Relaxed structures: P-3m1 SrMg2Bi2(0001) on F-43m InP(111)B

3 cells of SrMg2Bi2(0001) on 4 of InP(111)B, with [01-10] along [10-1]; the film is strained by +0.2% and +0.2% in the plane and −0.1% along its normal. The learned potential PET-MAD placed the film on the substrate, for up to three pairs of terminations. DFT then relaxed up to 6 Å on each side of the interface, with the rest of the substrate held and the rest of the film rigid, and the same atoms of each slab alone.

The interface (18 Bi, 28 In, 18 Mg, 28 P and 9 Sr atoms), relaxed in r2SCAN+rVV10:
101
Lattice="8.3241 0 0 -4.162 7.2089 0 0 0 60.48" pbc="T T F"
In -2.222 5.916 7.749
In 2.248 5.921 7.748
In 4.173 2.575 7.75
P 0.015 0.289 7.866
P -1.818 3.456 7.865
P 1.844 3.461 7.862
P 0.013 7.205 7.934
In 0.009 0.018 10.453
In -2.058 3.595 10.454
In 2.071 3.595 10.451
In 0.01 7.208 10.544
P 2.083 1.206 11.342
P 6.259 1.204 11.342
P 0.007 4.796 11.342
P 4.169 4.805 11.323
In 2.081 1.202 13.882
In 6.243 1.202 13.882
In 0 4.806 13.882
In 4.162 4.806 13.882
P 0 2.403 14.732
P 4.162 2.403 14.732
P -2.081 6.007 14.732
P 2.081 6.007 14.732
In 0 2.403 17.28
In 4.162 2.403 17.28
In -2.081 6.007 17.28
In 2.081 6.007 17.28
P 0 0 18.13
P 4.162 0 18.13
P -2.081 3.604 18.13
P 2.081 3.604 18.13
In 0 0 20.679
In 4.162 0 20.679
In -2.081 3.604 20.679
In 2.081 3.604 20.679
P 2.081 1.202 21.528
P 6.243 1.202 21.528
P 0 4.806 21.528
P 4.162 4.806 21.528
In 2.081 1.202 24.077
In 6.243 1.202 24.077
In 0 4.806 24.077
In 4.162 4.806 24.077
P -0.011 2.416 24.924
P 4.157 2.385 24.922
P -2.081 6.006 24.932
P 2.1 6.011 24.92
In 4.177 2.272 27.466
In -0.131 2.451 27.468
In -2.092 6.005 27.485
In 2.172 6.097 27.463
P 2.077 3.609 28.156
P 0.07 0.107 28.41
P 6.101 3.618 28.413
P 0.044 7.085 28.41
In 2.078 3.62 30.65
Mg 0.465 0.802 30.801
Mg 5.309 3.61 30.807
Mg 0.443 6.407 30.806
Bi 3.366 1.395 32.156
Bi -0.492 3.627 32.156
Bi 3.357 5.835 32.157
Sr 6.24 1.216 34.113
Sr -2.085 6.022 34.113
Sr 2.075 3.615 34.369
Bi 0.689 1.216 36.21
Bi 4.851 3.618 36.21
Bi 0.689 6.021 36.21
Mg 3.464 1.216 37.17
Mg -0.698 3.618 37.17
Mg 3.464 6.021 37.17
Mg 0.689 1.216 39.158
Mg 4.851 3.618 39.158
Mg 0.689 6.021 39.158
Bi 3.464 1.216 40.117
Bi -0.698 3.618 40.117
Bi 3.464 6.021 40.117
Sr 6.239 1.216 42.129
Sr 2.077 3.618 42.129
Sr -2.085 6.021 42.129
Bi 0.689 1.216 44.141
Bi 4.851 3.618 44.141
Bi 0.689 6.021 44.141
Mg 3.464 1.216 45.1
Mg -0.698 3.618 45.1
Mg 3.464 6.021 45.1
Mg 0.689 1.216 47.088
Mg 4.851 3.618 47.088
Mg 0.689 6.021 47.088
Bi 3.464 1.216 48.048
Bi -0.698 3.618 48.048
Bi 3.464 6.021 48.048
Sr 6.241 1.217 50.075
Sr 2.079 3.62 50.075
Sr -2.083 6.023 50.075
Bi 0.687 1.216 52.197
Bi 4.849 3.619 52.197
Bi 0.687 6.022 52.197
Mg 3.459 1.218 52.763
Mg -0.703 3.621 52.763
Mg 3.459 6.024 52.763

The strained slab of P-3m1 SrMg2Bi2(0001) alone (18 Bi, 18 Mg and 9 Sr atoms), relaxed in r2SCAN+rVV10:
45
Lattice="8.3241 0 0 -4.162 7.2089 0 0 0 34.56" pbc="T T F"
Mg 0.684 1.213 6.62
Mg 4.846 3.616 6.62
Mg 0.684 6.019 6.62
Bi 3.461 1.217 7.211
Bi -0.701 3.62 7.21
Bi 3.461 6.022 7.21
Sr 6.236 1.214 9.353
Sr 2.074 3.618 9.353
Sr -2.088 6.02 9.353
Bi 0.686 1.216 11.36
Bi 4.848 3.619 11.36
Bi 0.686 6.022 11.36
Mg 3.461 1.216 12.32
Mg -0.701 3.619 12.32
Mg 3.461 6.022 12.32
Mg 0.686 1.216 14.308
Mg 4.848 3.619 14.308
Mg 0.686 6.022 14.308
Bi 3.461 1.216 15.267
Bi -0.701 3.619 15.267
Bi 3.461 6.022 15.267
Sr 6.236 1.216 17.279
Sr 2.074 3.619 17.279
Sr -2.088 6.022 17.279
Bi 0.686 1.216 19.291
Bi 4.848 3.619 19.291
Bi 0.686 6.022 19.291
Mg 3.461 1.216 20.25
Mg -0.701 3.619 20.25
Mg 3.461 6.022 20.25
Mg 0.686 1.216 22.238
Mg 4.848 3.619 22.238
Mg 0.686 6.022 22.238
Bi 3.461 1.216 23.198
Bi -0.701 3.619 23.198
Bi 3.461 6.022 23.198
Sr 6.238 1.218 25.225
Sr 2.077 3.621 25.225
Sr -2.086 6.024 25.225
Bi 0.684 1.217 27.347
Bi 4.846 3.62 27.347
Bi 0.684 6.023 27.347
Mg 3.456 1.218 27.913
Mg -0.706 3.621 27.913
Mg 3.456 6.024 27.913
